Relaxed structures: R-3c IrF3(01-12) on P21/c TaON(100)

1 cell of IrF3(01-12) on 1 of TaON(100), with [2-1-10] along [010]; the film is strained by +2.9% and −3.1% in the plane and +0.1% along its normal. The learned potential PET-MAD placed the film on the substrate, for up to three pairs of terminations. DFT then relaxed up to 6 Å on each side of the interface, with the rest of the substrate held and the rest of the film rigid, and the same atoms of each slab alone.

The strained slab of R-3c IrF3(01-12) alone (36 F and 12 Ir atoms), relaxed in r2SCAN+rVV10:
48
Lattice="5.0313 0 0 0 5.1739 0 0 0 34.56" pbc="T T F"
F 2.39 1.922 6.608
F 4.912 1.336 7.579
F 0.649 3.932 7.581
Ir 1.512 2.255 8.277
Ir 4.033 4.853 8.268
F 2.346 0.561 8.928
F 3.171 3.164 8.942
F 0.544 2.512 10.084
F 4.785 5.074 10.094
F 3.075 1.834 11.249
F 2.211 4.424 11.25
Ir 3.897 0.121 11.879
Ir 1.384 2.711 11.88
F 0.559 1.002 12.518
F 4.729 3.588 12.521
F 3.037 0.334 13.684
F 2.251 2.917 13.685
F 4.729 2.251 14.845
F 0.555 4.836 14.843
Ir 3.902 0.544 15.483
Ir 1.385 3.13 15.483
F 2.214 1.421 16.12
F 3.075 4.009 16.118
F 4.767 0.75 17.284
F 0.521 3.341 17.284
F 2.213 0.084 18.444
F 3.071 2.669 18.442
Ir 3.901 0.963 19.082
Ir 1.387 3.551 19.083
F 0.559 1.843 19.717
F 4.729 4.428 19.719
F 3.037 1.174 20.883
F 2.251 3.757 20.884
F 0.555 0.502 22.041
F 4.729 3.091 22.043
Ir 3.902 1.386 22.687
Ir 1.391 3.974 22.692
F 2.219 2.265 23.331
F 3.073 4.857 23.335
F 4.726 1.6 24.497
F 0.507 4.201 24.496
F 2.105 0.979 25.679
F 2.98 3.571 25.681
Ir 3.79 1.859 26.309
Ir 1.264 4.433 26.314
F 4.632 0.164 27.007
F 0.413 2.746 26.99
F 2.928 2.182 27.987
